Relaxed structures from a DFT study of S substituting for Al at the coincidence interface of RuAl(110) with Ti-terminated TiN(111)

They can include metastable forms and reference structures, such as a clean host or a free molecule. Learned potentials proposed many of the starting structures, and made any amorphous part.

A periodic cell (Al77N63Ru78STi84), relaxed in r2SCAN with the first 68 atoms held:
303
Lattice="-2.9827 8.4365 0 -17.8964 -4.2182 0 0.049 0.2962 22.4024" pbc="T T T"
N -12.57 -0.913 18.349
N -15.535 -0.338 18.343
N -14.607 4.693 18.337
N -14.542 -3.151 18.364
N -17.485 -2.55 18.403
N -9.612 -1.518 18.416
N -18.515 0.248 18.357
N -7.617 0.705 18.439
N -10.617 1.309 18.4
N -13.598 1.882 18.378
N -16.556 2.457 18.387
N -19.497 3.048 18.406
N -8.658 3.514 18.415
N -11.647 4.104 18.364
N -3.623 5.074 18.389
N -6.622 5.694 18.447
N -4.571 7.875 18.431
N -4.587 0.071 18.464
N -2.596 2.283 18.455
N -5.631 2.909 18.454
N -9.627 6.313 18.472
Ti -12.896 -2.577 19.523
Ti -15.791 -1.997 19.533
Ti -11.995 2.434 19.497
Ti -0.883 2.808 19.515
Ti -14.958 3.036 19.514
Ti -12.997 5.222 19.54
Ti -4.922 6.165 19.546
Ti -7.98 -0.923 19.558
Ti -10.929 -0.317 19.562
Ti -13.887 0.222 19.587
Ti -2.849 0.608 19.623
Ti -16.855 0.752 19.596
Ti -5.904 1.201 19.615
Ti -8.972 1.828 19.593
Ti -3.946 3.429 19.582
Ti -17.883 3.623 19.553
Ti -7.011 4.033 19.61
Ti -10.038 4.619 19.611
Ti -1.94 5.539 19.564
Ti -7.95 6.827 19.589
Ti -2.895 8.449 19.572
Ru -15.34 4.634 21.64
Ru -18.453 4.808 21.649
Ru -12.335 0.42 21.672
Ru -9.36 0.365 21.673
Ru -15.378 0.53 21.69
Ru -18.414 0.641 21.697
Ru -0.652 0.641 21.748
Ru -12.19 4.625 21.726
Ru -3.452 4.836 21.716
Ru -6.486 0.363 21.788
Ru -9.165 4.659 21.817
Ru -6.302 4.822 21.774
Al -10.859 -1.746 21.929
Al -13.932 -1.593 21.899
Al -17.003 -1.483 21.92
Ru -3.638 0.549 21.852
Al -13.752 2.548 21.922
Al -10.732 2.527 21.921
Al -16.845 2.63 21.941
Al -7.798 2.546 21.99
Al -4.996 2.647 22.024
Al -2.088 2.718 21.974
Al -19.919 2.755 21.967
Al -10.791 6.669 22.092
Al -4.99 6.977 22.1
Al -7.888 6.814 22.215
Al -16.96 -3.967 1.536
Ru -12.432 -1.951 1.524
Ru -15.453 -1.895 1.535
Al -10.914 0.142 1.512
Al -16.942 0.232 1.51
Al -13.916 0.174 1.494
Ru -15.406 2.292 1.542
Al -16.925 4.42 1.488
Al -13.896 4.366 1.505
Al -2.036 4.468 1.547
Ru -9.435 -1.979 1.599
Ru -18.448 -1.857 1.589
Al -7.963 0.157 1.601
Al -2.048 0.252 1.625
Ru -18.432 2.345 1.563
Ru -12.392 2.257 1.553
Ru -9.419 2.261 1.596
Ru -6.466 2.292 1.643
Ru -3.513 2.336 1.633
Al -10.891 4.35 1.599
Al -4.971 4.434 1.627
Ru -3.512 6.581 1.64
Al -5.022 0.2 1.679
Al -7.905 4.388 1.665
Ru -9.444 6.473 1.731
Ru -6.462 6.546 1.737
Al -13.938 -1.933 3.647
Ru -15.436 0.179 3.611
Ru -12.435 0.167 3.616
Ru -18.416 4.408 3.636
Ru -15.43 4.389 3.618
Al -16.932 -1.922 3.683
Al -10.955 -1.943 3.673
Ru -18.432 0.192 3.654
Ru -9.452 0.161 3.677
Ru -6.489 0.169 3.747
Ru -0.52 0.198 3.698
Al -19.904 2.303 3.728
Al -16.931 2.291 3.662
Al -13.931 2.279 3.657
Al -10.942 2.275 3.695
Al -2.019 2.297 3.747
Ru -12.443 4.379 3.664
Ru -9.45 4.379 3.73
Ru -3.493 4.412 3.718
Ru -3.498 0.187 3.752
Al -7.962 2.278 3.758
Al -4.982 2.289 3.774
Ru -6.461 4.393 3.755
Al -10.963 6.489 3.772
Al -7.956 6.499 3.828
Al -4.973 6.512 3.812
Al -16.938 0.152 5.713
Al -13.948 0.17 5.683
Al -10.947 0.183 5.739
Al -16.923 4.38 5.737
Al -13.952 4.393 5.745
Ru -18.408 -1.968 5.829
Ru -15.428 -1.957 5.767
Ru -12.444 -1.933 5.764
Ru -9.485 -1.916 5.819
Al -1.997 0.148 5.839
Al -7.986 0.177 5.847
Ru -18.416 2.255 5.811
Ru -15.453 2.273 5.76
Ru -12.464 2.294 5.773
Ru -9.487 2.278 5.83
Al -19.892 4.369 5.779
Al -10.97 4.399 5.801
Al -2.012 4.36 5.813
Al -4.98 0.155 5.859
Ru -6.471 2.257 5.882
Ru -3.496 2.255 5.887
Al -7.984 4.381 5.852
Al -4.983 4.366 5.865
Ru -9.464 6.51 5.878
Ru -6.471 6.474 5.911
Ru -3.481 6.469 5.876
Al -13.902 -1.96 7.837
Ru -15.45 0.122 7.787
Ru -12.455 0.205 7.782
Al -14.012 2.281 7.84
Al -16.882 -2.021 7.905
Al -10.953 -1.898 7.891
Ru -18.394 0.089 7.891
Ru -0.484 0.084 7.933
Al -16.933 2.239 7.899
Al -11.026 2.325 7.897
Al -8.037 2.349 7.894
Ru -18.395 4.333 7.885
Ru -15.437 4.389 7.869
Ru -12.497 4.411 7.906
Al -10.994 6.45 7.885
Ru -3.482 0.123 7.981
Ru -9.429 0.236 8.043
Al -19.879 2.192 7.979
Al -5.008 2.227 8.032
Al -1.973 2.201 7.987
Ru -6.512 4.346 7.993
Ru -3.502 4.307 7.987
Ru -9.518 4.407 7.97
Al -4.977 6.425 8.015
Al -7.981 6.477 8.007
Ru -6.519 0.159 8.053
Al -13.973 0.161 9.702
Al -16.872 -0.013 9.846
S -7.926 0.041 9.83
Al -11.157 0.357 9.855
Al -19.773 4.247 9.943
Al -16.845 4.336 9.893
Al -14.04 4.468 9.922
Al -1.878 0.007 10.003
Al -1.933 4.234 9.96
Al -5.089 4.268 10.012
Al -8.093 4.365 10.018
Al -11.153 4.482 9.998
Ru -15.223 -2.014 10.071
Ru -12.35 -1.819 10.115
Al -4.843 0.124 10.054
Ru -12.732 2.349 10.094
Ru -18.245 -2.115 10.185
Ru -9.468 -1.708 10.194
Ru -18.401 2.147 10.198
Ru -6.784 2.064 10.229
Ru -15.56 2.158 10.162
Ru -9.753 2.392 10.192
Ru -3.46 6.307 10.224
Ru -6.491 6.409 10.229
Ru -9.512 6.563 10.202
Ru -3.429 2.204 10.275
Ti -12.963 -2.579 12.3
Ti -16.001 -1.984 12.299
Ti -7.907 -1.028 12.313
Ti -13.888 0.243 12.327
Ti -8.846 1.885 12.34
Ti -11.802 2.454 12.287
Ti -14.831 3.029 12.302
Ti -17.899 3.636 12.342
Ti -12.877 5.244 12.323
Ti -1.998 5.742 12.341
Ti -4.979 6.296 12.317
Ti -7.945 6.842 12.336
Ti -10.884 -0.435 12.372
Ti -3.043 0.623 12.39
Ti -16.906 0.908 12.374
Ti -5.905 1.266 12.4
Ti -1.024 2.837 12.354
Ti -3.925 3.458 12.385
Ti -6.869 4.054 12.447
Ti -9.851 4.646 12.4
Ti -3.065 8.47 12.401
N -12.21 0.76 13.443
N -16.261 -3.657 13.464
N -11.238 -2.076 13.472
N -14.267 -1.441 13.454
N -17.259 -0.808 13.489
N -6.276 -0.429 13.53
N -9.229 0.166 13.453
N -1.36 1.178 13.522
N -15.208 1.372 13.476
N -18.213 1.989 13.532
N -10.189 2.97 13.54
N -13.18 3.556 13.492
N -2.319 4.019 13.523
N -16.209 4.156 13.46
N -5.269 4.612 13.548
N -8.238 5.188 13.535
N -11.219 5.78 13.484
N -4.282 1.79 13.57
N -7.225 2.383 13.577
N -3.32 6.815 13.561
N -6.299 7.404 13.574
Ti -14.585 -3.127 14.647
Ti -17.557 -2.515 14.69
Ti -9.563 -1.527 14.689
Ti -12.569 -0.924 14.674
Ti -15.568 -0.313 14.672
Ti -18.558 0.314 14.709
Ti -7.605 0.701 14.719
Ti -10.562 1.287 14.683
Ti -13.534 1.876 14.656
Ti -2.633 2.303 14.735
Ti -16.528 2.502 14.681
Ti -19.521 3.121 14.712
Ti -11.561 4.119 14.709
Ti -14.565 4.712 14.669
Ti -3.64 5.138 14.717
Ti -6.61 5.724 14.735
Ti -9.581 6.317 14.714
Ti -4.64 0.096 14.771
Ti -5.597 2.911 14.775
Ti -8.568 3.516 14.761
Ti -4.63 7.936 14.754
N -12.904 -2.599 15.909
N -15.88 -1.999 15.925
N -10.917 -0.381 15.929
N -13.897 0.215 15.91
N -16.876 0.813 15.931
N -11.907 2.427 15.927
N -14.89 3.021 15.916
N -17.872 3.63 15.934
N -12.905 5.246 15.929
N -7.932 -0.978 15.967
N -2.968 0.628 15.997
N -5.948 1.231 16.006
N -8.927 1.829 15.971
N -0.97 2.828 15.96
N -3.958 3.437 15.991
N -6.943 4.05 16.002
N -9.925 4.655 15.974
N -1.966 5.644 15.961
N -4.954 6.256 15.993
N -7.936 6.857 16.003
N -2.962 8.455 15.962
Ti -14.21 -1.462 17.145
Ti -13.264 3.561 17.148
Ti -11.236 -2.051 17.166
Ti -17.204 -0.873 17.17
Ti -6.283 -0.447 17.237
Ti -9.279 0.168 17.208
Ti -12.257 0.763 17.181
Ti -1.287 1.142 17.232
Ti -15.22 1.348 17.189
Ti -18.194 1.925 17.201
Ti -7.273 2.357 17.24
Ti -10.273 2.966 17.184
Ti -2.31 3.945 17.211
Ti -16.228 4.165 17.155
Ti -5.303 4.569 17.241
Ti -19.192 4.761 17.195
Ti -11.267 5.784 17.221
Ti -3.268 6.758 17.217
Ti -4.267 1.756 17.273
Ti -8.298 5.198 17.255
Ti -6.265 7.383 17.25

A periodic cell (Al77N63Ru78STi84), relaxed in r2SCAN with the first 68 atoms held:
303
Lattice="-2.9827 8.4365 0 -17.8964 -4.2182 0 0.049 0.2962 22.4024" pbc="T T T"
N -12.57 -0.913 18.349
N -15.535 -0.338 18.343
N -14.607 4.693 18.337
N -14.542 -3.151 18.364
N -17.485 -2.55 18.403
N -9.612 -1.518 18.416
N -18.515 0.248 18.357
N -7.617 0.705 18.439
N -10.617 1.309 18.4
N -13.598 1.882 18.378
N -16.556 2.457 18.387
N -19.497 3.048 18.406
N -8.658 3.514 18.415
N -11.647 4.104 18.364
N -3.623 5.074 18.389
N -6.622 5.694 18.447
N -4.571 7.875 18.431
N -4.587 0.071 18.464
N -2.596 2.283 18.455
N -5.631 2.909 18.454
N -9.627 6.313 18.472
Ti -12.896 -2.577 19.523
Ti -15.791 -1.997 19.533
Ti -11.995 2.434 19.497
Ti -0.883 2.808 19.515
Ti -14.958 3.036 19.514
Ti -12.997 5.222 19.54
Ti -4.922 6.165 19.546
Ti -7.98 -0.923 19.558
Ti -10.929 -0.317 19.562
Ti -13.887 0.222 19.587
Ti -2.849 0.608 19.623
Ti -16.855 0.752 19.596
Ti -5.904 1.201 19.615
Ti -8.972 1.828 19.593
Ti -3.946 3.429 19.582
Ti -17.883 3.623 19.553
Ti -7.011 4.033 19.61
Ti -10.038 4.619 19.611
Ti -1.94 5.539 19.564
Ti -7.95 6.827 19.589
Ti -2.895 8.449 19.572
Ru -15.34 4.634 21.64
Ru -18.453 4.808 21.649
Ru -12.335 0.42 21.672
Ru -9.36 0.365 21.673
Ru -15.378 0.53 21.69
Ru -18.414 0.641 21.697
Ru -0.652 0.641 21.748
Ru -12.19 4.625 21.726
Ru -3.452 4.836 21.716
Ru -6.486 0.363 21.788
Ru -9.165 4.659 21.817
Ru -6.302 4.822 21.774
Al -10.859 -1.746 21.929
Al -13.932 -1.593 21.899
Al -17.003 -1.483 21.92
Ru -3.638 0.549 21.852
Al -13.752 2.548 21.922
Al -10.732 2.527 21.921
Al -16.845 2.63 21.941
Al -7.798 2.546 21.99
Al -4.996 2.647 22.024
Al -2.088 2.718 21.974
Al -19.919 2.755 21.967
Al -10.791 6.669 22.092
Al -4.99 6.977 22.1
Al -7.888 6.814 22.215
Al -16.959 -3.95 1.524
Ru -15.445 -1.878 1.524
Ru -12.421 -1.936 1.52
Al -16.937 0.247 1.508
Al -13.909 0.188 1.496
Al -10.902 0.155 1.505
Ru -15.396 2.307 1.539
Al -16.912 4.434 1.49
Al -13.882 4.378 1.504
Al -2.028 4.485 1.548
Ru -9.424 -1.963 1.6
Ru -18.449 -1.839 1.576
Al -7.957 0.174 1.605
Al -2.045 0.268 1.623
Ru -12.381 2.268 1.554
Ru -9.413 2.279 1.6
Ru -6.462 2.311 1.645
Ru -18.425 2.364 1.558
Ru -3.511 2.355 1.631
Al -10.886 4.364 1.603
Al -4.965 4.453 1.622
Ru -3.508 6.598 1.637
Al -5.015 0.218 1.677
Al -7.9 4.404 1.663
Ru -9.439 6.492 1.736
Ru -6.459 6.566 1.74
Al -16.936 -1.886 3.641
Al -13.918 -1.907 3.625
Ru -15.429 0.203 3.609
Ru -12.405 0.186 3.61
Ru -18.417 4.443 3.617
Ru -15.399 4.418 3.617
Al -10.928 -1.919 3.669
Ru -18.415 0.232 3.653
Ru -9.442 0.195 3.679
Ru -6.472 0.202 3.746
Ru -0.509 0.227 3.69
Al -19.891 2.335 3.721
Al -16.911 2.322 3.658
Al -13.912 2.306 3.657
Al -10.923 2.305 3.709
Al -2.007 2.335 3.732
Ru -12.427 4.4 3.674
Ru -9.436 4.413 3.734
Ru -3.485 4.446 3.71
Ru -3.49 0.225 3.754
Al -7.949 2.312 3.762
Al -4.977 2.325 3.779
Ru -6.451 4.432 3.753
Al -10.954 6.522 3.78
Al -7.952 6.538 3.837
Al -4.962 6.55 3.809
Al -13.917 0.278 5.612
Al -16.908 4.346 5.647
Al -16.902 0.197 5.723
Al -10.935 0.222 5.749
Ru -18.381 -1.919 5.793
Ru -15.389 -1.93 5.752
Ru -12.462 -1.895 5.799
Ru -9.47 -1.885 5.826
Al -7.961 0.22 5.825
Al -1.971 0.203 5.835
Ru -18.397 2.302 5.816
Ru -15.422 2.312 5.792
Ru -12.435 2.329 5.796
Ru -9.45 2.341 5.848
Al -19.873 4.409 5.774
Al -13.937 4.432 5.765
Al -10.957 4.444 5.808
Al -1.981 4.408 5.796
Al -4.971 0.215 5.869
Ru -6.465 2.328 5.892
Ru -3.473 2.309 5.876
Al -7.962 4.441 5.855
Al -4.961 4.424 5.854
Ru -6.455 6.54 5.905
Ru -3.459 6.52 5.866
Ru -9.459 6.552 5.895
S -13.959 -1.926 7.528
Ru -15.332 0.026 7.794
Ru -12.481 0.129 7.798
Al -16.957 -1.961 7.883
Ru -0.441 0.146 7.931
Ru -18.346 0.168 7.883
Ru -9.457 0.282 7.908
Al -16.896 2.312 7.89
Al -13.989 2.337 7.86
Al -11.009 2.352 7.91
Ru -18.312 4.513 7.88
Ru -12.474 4.453 7.913
Ru -15.481 4.598 7.891
Al -10.837 -1.851 7.953
Ru -3.44 0.194 7.98
Ru -6.467 0.25 7.985
Al -19.831 2.284 7.966
Al -4.952 2.318 8.022
Al -1.934 2.271 7.969
Al -7.981 2.375 8.007
Ru -6.475 4.443 7.969
Ru -3.44 4.392 7.953
Ru -9.497 4.47 7.953
Al -4.94 6.502 8.004
Al -10.961 6.587 7.992
Al -7.969 6.561 8.018
Al -16.805 0.053 9.818
Al -13.909 0.256 9.769
Al -11.01 0.376 9.816
Al -19.721 4.331 9.938
Al -1.897 4.295 9.947
Al -14.021 4.491 9.916
Al -1.838 0.096 9.998
Al -4.907 0.208 10.016
Al -7.972 0.363 9.987
Al -16.815 4.341 9.968
Al -4.975 4.423 9.969
Al -11.09 4.515 9.986
Al -8.074 4.501 9.985
Ru -15.127 -1.961 10.067
Ru -15.502 2.213 10.107
Ru -12.641 2.382 10.09
Ru -18.179 -2.029 10.173
Ru -9.445 -1.759 10.245
Ru -12.304 -1.736 10.236
Ru -18.361 2.209 10.179
Ru -9.632 2.424 10.18
Ru -3.404 6.409 10.214
Ru -6.445 6.518 10.223
Ru -9.482 6.628 10.24
Ru -3.363 2.245 10.263
Ru -6.479 2.421 10.273
Ti -12.949 -2.576 12.327
Ti -16.001 -1.985 12.26
Ti -11.797 2.438 12.309
Ti -1.043 2.827 12.349
Ti -14.828 3.025 12.305
Ti -12.872 5.229 12.327
Ti -2.003 5.738 12.348
Ti -4.981 6.304 12.317
Ti -7.949 6.834 12.325
Ti -7.93 -1.063 12.353
Ti -10.891 -0.463 12.355
Ti -13.89 0.228 12.351
Ti -3.06 0.615 12.382
Ti -16.926 0.894 12.365
Ti -5.957 1.193 12.39
Ti -8.841 1.829 12.374
Ti -3.952 3.428 12.36
Ti -17.901 3.631 12.356
Ti -6.878 4.017 12.398
Ti -9.844 4.625 12.414
Ti -3.057 8.467 12.398
N -12.211 0.745 13.449
N -16.262 -3.657 13.461
N -11.234 -2.082 13.495
N -14.273 -1.449 13.464
N -17.267 -0.815 13.483
N -9.242 0.134 13.5
N -1.368 1.17 13.512
N -15.222 1.365 13.469
N -4.312 1.768 13.549
N -18.219 1.981 13.527
N -10.189 2.952 13.548
N -13.183 3.541 13.498
N -2.341 4.009 13.507
N -16.211 4.145 13.468
N -5.281 4.597 13.524
N -8.238 5.173 13.534
N -11.22 5.748 13.517
N -6.283 -0.471 13.565
N -7.23 2.362 13.574
N -3.323 6.808 13.558
N -6.301 7.392 13.571
Ti -14.592 -3.132 14.65
Ti -17.561 -2.519 14.682
Ti -9.57 -1.544 14.706
Ti -12.57 -0.927 14.688
Ti -15.579 -0.32 14.669
Ti -18.572 0.304 14.703
Ti -7.61 0.677 14.744
Ti -10.568 1.275 14.691
Ti -13.543 1.866 14.66
Ti -2.644 2.297 14.722
Ti -16.534 2.489 14.68
Ti -19.529 3.115 14.71
Ti -11.566 4.094 14.723
Ti -14.569 4.696 14.68
Ti -3.641 5.133 14.715
Ti -6.615 5.71 14.724
Ti -9.576 6.296 14.731
Ti -4.632 7.932 14.747
Ti -4.639 0.084 14.769
Ti -5.607 2.893 14.757
Ti -8.572 3.498 14.763
N -12.907 -2.606 15.914
N -15.886 -2.003 15.923
N -10.92 -0.389 15.938
N -13.904 0.208 15.913
N -16.883 0.807 15.929
N -11.912 2.414 15.935
N -14.896 3.013 15.918
N -17.876 3.625 15.934
N -12.908 5.235 15.938
N -7.932 -0.99 15.981
N -2.971 0.623 15.993
N -5.948 1.225 16.006
N -8.927 1.821 15.977
N -0.977 2.823 15.954
N -3.964 3.431 15.982
N -6.943 4.042 15.998
N -9.925 4.641 15.98
N -1.973 5.637 15.958
N -4.958 6.249 15.987
N -7.934 6.848 16.005
N -2.965 8.453 15.959
Ti -14.214 -1.465 17.146
Ti -13.265 3.557 17.149
Ti -11.241 -2.058 17.173
Ti -17.207 -0.876 17.167
Ti -6.282 -0.45 17.24
Ti -9.281 0.164 17.214
Ti -12.26 0.76 17.185
Ti -1.291 1.14 17.228
Ti -15.222 1.345 17.191
Ti -18.197 1.922 17.199
Ti -7.27 2.356 17.241
Ti -10.272 2.963 17.191
Ti -2.313 3.941 17.208
Ti -16.232 4.163 17.158
Ti -5.304 4.564 17.237
Ti -19.195 4.759 17.194
Ti -11.267 5.78 17.224
Ti -3.27 6.754 17.213
Ti -6.265 7.377 17.246
Ti -4.268 1.754 17.271
Ti -8.296 5.193 17.258

A slab (Al77N63Ru78STi84, net moment 18.5 μB), relaxed in r2SCAN with the first 68 atoms held:
303
Lattice="-2.9827 8.4365 0 -17.8964 -4.2182 0 0 0 33.09" pbc="T T F"
N -14.542 -3.151 12.512
N -12.57 -0.913 12.497
N -15.535 -0.338 12.491
N -18.515 0.248 12.505
N -10.617 1.309 12.548
N -13.598 1.882 12.526
N -16.556 2.457 12.535
N -11.647 4.104 12.512
N -14.607 4.693 12.485
N -3.623 5.074 12.537
N -17.485 -2.55 12.551
N -9.612 -1.518 12.564
N -4.587 0.071 12.612
N -7.617 0.705 12.587
N -2.596 2.283 12.603
N -5.631 2.909 12.602
N -19.497 3.048 12.554
N -8.658 3.514 12.564
N -6.622 5.694 12.595
N -9.627 6.313 12.62
N -4.571 7.875 12.579
Ti -11.995 2.434 13.645
Ti -12.896 -2.577 13.671
Ti -15.791 -1.997 13.681
Ti -18.78 -1.41 13.663
Ti -7.98 -0.923 13.706
Ti -10.929 -0.317 13.71
Ti -13.887 0.222 13.735
Ti -16.855 0.752 13.744
Ti -19.837 1.321 13.712
Ti -8.972 1.828 13.741
Ti -14.958 3.036 13.662
Ti -3.946 3.429 13.73
Ti -17.883 3.623 13.701
Ti -20.792 4.231 13.72
Ti -12.997 5.222 13.688
Ti -4.922 6.165 13.694
Ti -7.95 6.827 13.738
Ti -2.849 0.608 13.771
Ti -5.904 1.201 13.764
Ti -7.011 4.033 13.758
Ti -10.038 4.619 13.76
Ru -15.47 -3.628 15.797
Ru -12.335 0.42 15.821
Ru -9.36 0.365 15.821
Ru -15.378 0.53 15.838
Ru -18.414 0.641 15.845
Ru -15.34 4.634 15.788
Ru -6.486 0.363 15.936
Ru -0.652 0.641 15.897
Ru -12.19 4.625 15.875
Ru -6.302 4.822 15.922
Ru -3.452 4.836 15.864
Al -13.932 -1.593 16.047
Ru -3.638 0.549 16
Ru -9.165 4.659 15.965
Al -10.859 -1.746 16.077
Al -17.003 -1.483 16.068
Al -13.752 2.548 16.07
Al -10.732 2.527 16.069
Al -7.798 2.546 16.138
Al -16.845 2.63 16.089
Al -2.088 2.718 16.123
Al -19.919 2.755 16.115
Al -7.808 -1.767 16.24
Al -4.996 2.647 16.172
Al -4.99 6.977 16.248
Al -7.888 6.814 16.363
S -15.556 -0.293 4.776
Ti -17.89 -4.206 6.534
Ti -12.87 -2.601 6.507
Ti -15.89 -1.977 6.492
Ti -7.917 -0.964 6.54
Ti -10.907 -0.363 6.517
Ti -13.915 0.223 6.484
Ti -16.872 0.806 6.489
Ti -19.879 1.418 6.53
Ti -8.918 1.844 6.539
Ti -11.899 2.443 6.519
Ti -1.019 2.817 6.536
Ti -14.878 3.067 6.51
Ti -17.883 3.631 6.517
Ti -9.91 4.66 6.542
Ti -12.898 5.256 6.521
Ti -4.965 6.247 6.548
Ti -2.979 0.627 6.551
Ti -5.948 1.236 6.555
Ti -3.971 3.431 6.552
Ti -6.942 4.05 6.557
Ti -7.933 6.861 6.559
N -16.23 -3.694 7.628
N -11.237 -2.045 7.631
N -14.225 -1.458 7.601
N -17.224 -0.862 7.613
N -9.251 0.166 7.65
N -12.218 0.768 7.625
N -15.226 1.359 7.605
N -18.231 1.963 7.63
N -10.247 2.979 7.648
N -13.23 3.574 7.629
N -16.223 4.165 7.621
N -11.243 5.792 7.647
N -6.274 -0.439 7.677
N -1.312 1.146 7.661
N -4.294 1.759 7.68
N -7.271 2.374 7.673
N -2.311 3.962 7.658
N -5.29 4.571 7.675
N -8.265 5.185 7.676
N -3.302 6.774 7.658
N -6.283 7.388 7.678
Ti -14.57 -3.139 8.82
Ti -17.539 -2.546 8.844
Ti -9.588 -1.514 8.847
Ti -12.572 -0.915 8.823
Ti -15.56 -0.327 8.819
Ti -18.541 0.274 8.843
Ti -10.583 1.296 8.848
Ti -13.565 1.883 8.824
Ti -16.556 2.479 8.825
Ti -19.534 3.084 8.847
Ti -14.568 4.705 8.834
Ti -4.624 0.085 8.901
Ti -7.602 0.695 8.878
Ti -2.629 2.278 8.878
Ti -5.615 2.892 8.891
Ti -8.597 3.508 8.883
Ti -11.583 4.111 8.852
Ti -3.63 5.092 8.871
Ti -6.613 5.707 8.887
Ti -9.595 6.317 8.875
Ti -4.625 7.909 8.875
N -12.908 -2.596 10.071
N -15.879 -2.01 10.078
N -18.862 -1.409 10.102
N -7.936 -0.977 10.126
N -10.92 -0.377 10.089
N -13.901 0.212 10.068
N -2.962 0.609 10.139
N -16.877 0.802 10.075
N -5.95 1.226 10.149
N -19.859 1.401 10.101
N -8.934 1.836 10.121
N -11.921 2.431 10.083
N -14.906 3.016 10.069
N -3.963 3.417 10.128
N -17.877 3.614 10.08
N -6.954 4.036 10.139
N -20.852 4.218 10.106
N -9.934 4.65 10.12
N -12.911 5.25 10.088
N -4.951 6.236 10.13
N -7.937 6.85 10.147
Ti -16.207 -3.686 11.35
Ti -11.243 -2.051 11.326
Ti -14.215 -1.461 11.308
Ti -17.206 -0.879 11.322
Ti -12.26 0.762 11.333
Ti -15.224 1.344 11.339
Ti -18.197 1.917 11.349
Ti -10.279 2.971 11.347
Ti -13.267 3.564 11.309
Ti -16.227 4.158 11.313
Ti -6.28 -0.448 11.39
Ti -9.278 0.17 11.361
Ti -1.286 1.132 11.377
Ti -4.27 1.754 11.418
Ti -7.278 2.36 11.393
Ti -2.309 3.937 11.359
Ti -5.304 4.562 11.387
Ti -8.296 5.195 11.407
Ti -11.267 5.785 11.375
Ti -3.272 6.752 11.364
Ti -6.266 7.378 11.401
Al -16.9 -3.651 18.087
Ru -9.384 -1.672 18.149
Ru -15.396 -1.576 18.083
Ru -12.379 -1.64 18.076
Ru -18.391 -1.536 18.132
Al -10.868 0.449 18.076
Al -16.877 0.546 18.078
Al -13.861 0.484 18.069
Ru -15.347 2.603 18.092
Ru -12.338 2.561 18.102
Ru -9.367 2.567 18.143
Ru -18.373 2.662 18.109
Al -16.867 4.733 18.051
Al -13.844 4.674 18.066
Al -1.972 4.785 18.104
Al -7.919 0.464 18.159
Al -4.971 0.513 18.223
Al -1.993 0.568 18.17
Ru -6.415 2.605 18.187
Ru -3.46 2.656 18.175
Al -10.841 4.656 18.152
Al -7.854 4.699 18.209
Al -4.912 4.753 18.169
Ru -3.455 6.901 18.184
Ru -9.395 6.784 18.279
Ru -6.41 6.863 18.281
Al -16.872 -1.579 20.218
Al -13.878 -1.603 20.2
Al -10.891 -1.631 20.222
Ru -18.354 0.533 20.228
Ru -15.369 0.51 20.21
Ru -12.375 0.486 20.214
Ru -0.459 0.541 20.246
Al -16.865 2.628 20.203
Al -13.865 2.597 20.212
Al -10.876 2.591 20.239
Ru -18.357 4.748 20.199
Ru -15.366 4.714 20.191
Ru -12.38 4.688 20.227
Al -7.931 -1.629 20.316
Ru -9.413 0.479 20.25
Ru -6.434 0.494 20.293
Ru -3.442 0.527 20.295
Al -19.839 2.645 20.263
Al -7.909 2.597 20.289
Al -4.929 2.623 20.303
Al -1.955 2.642 20.272
Ru -9.389 4.701 20.282
Ru -6.404 4.725 20.294
Ru -3.43 4.75 20.263
Al -4.913 6.854 20.338
Al -7.905 6.832 20.364
Al -16.853 -3.698 22.34
Ru -15.385 -1.583 22.317
Ru -12.369 -1.599 22.319
Al -13.876 0.503 22.337
Ru -15.387 2.602 22.313
Ru -12.366 2.589 22.331
Al -16.861 4.732 22.303
Al -13.878 4.708 22.314
Ru -18.35 -1.588 22.358
Ru -9.417 -1.618 22.376
Al -16.847 0.513 22.362
Al -10.91 0.495 22.384
Al -7.929 0.494 22.383
Al -4.932 0.506 22.393
Al -1.938 0.52 22.377
Ru -18.345 2.625 22.35
Ru -9.401 2.606 22.378
Ru -6.421 2.613 22.411
Ru -3.435 2.624 22.402
Al -10.901 4.711 22.362
Al -7.908 4.721 22.392
Al -4.917 4.733 22.387
Al -1.935 4.738 22.362
Ru -9.41 6.825 22.421
Ru -6.412 6.84 22.433
Ru -3.424 6.849 22.401
Al -13.868 -1.644 24.294
Al -13.891 2.655 24.295
Al -16.877 -1.607 24.436
Al -16.875 2.618 24.434
Ru -18.341 4.739 24.442
Ru -15.371 4.722 24.428
Al -10.885 -1.606 24.452
Al -7.937 -1.604 24.497
Ru -18.331 0.508 24.457
Ru -9.424 0.505 24.474
Ru -6.43 0.506 24.477
Ru -3.433 0.512 24.481
Ru -0.442 0.507 24.465
Al -19.817 2.618 24.481
Al -10.875 2.62 24.453
Al -7.924 2.616 24.506
Al -4.926 2.617 24.513
Al -1.93 2.618 24.491
Ru -12.398 4.708 24.456
Ru -9.412 4.727 24.479
Ru -6.416 4.724 24.485
Ru -3.423 4.728 24.468
Al -7.916 6.837 24.526
Al -4.914 6.834 24.521
Ru -15.316 0.498 24.611
Ru -12.443 0.516 24.622
Ru -15.216 -1.5 26.423
Ru -12.542 -1.496 26.435
Ru -15.22 2.507 26.429
Ru -12.546 2.51 26.428
Al -16.793 -3.659 26.533
Al -16.811 4.63 26.495
Al -10.96 4.673 26.544
Al -1.941 4.713 26.541
Al -13.933 4.821 26.501
Ru -18.33 -1.612 26.574
Ru -9.413 -1.603 26.586
Al -16.935 0.503 26.614
Al -10.821 0.511 26.627
Al -7.912 0.52 26.552
Al -4.949 0.49 26.56
Al -1.933 0.496 26.561
Ru -18.342 2.615 26.571
Ru -9.422 2.627 26.588
Ru -6.419 2.63 26.594
Ru -3.428 2.602 26.588
Al -7.915 4.735 26.568
Al -4.898 4.742 26.56
Ru -9.446 6.808 26.591
Ru -6.415 6.835 26.6
Ru -3.386 6.862 26.584
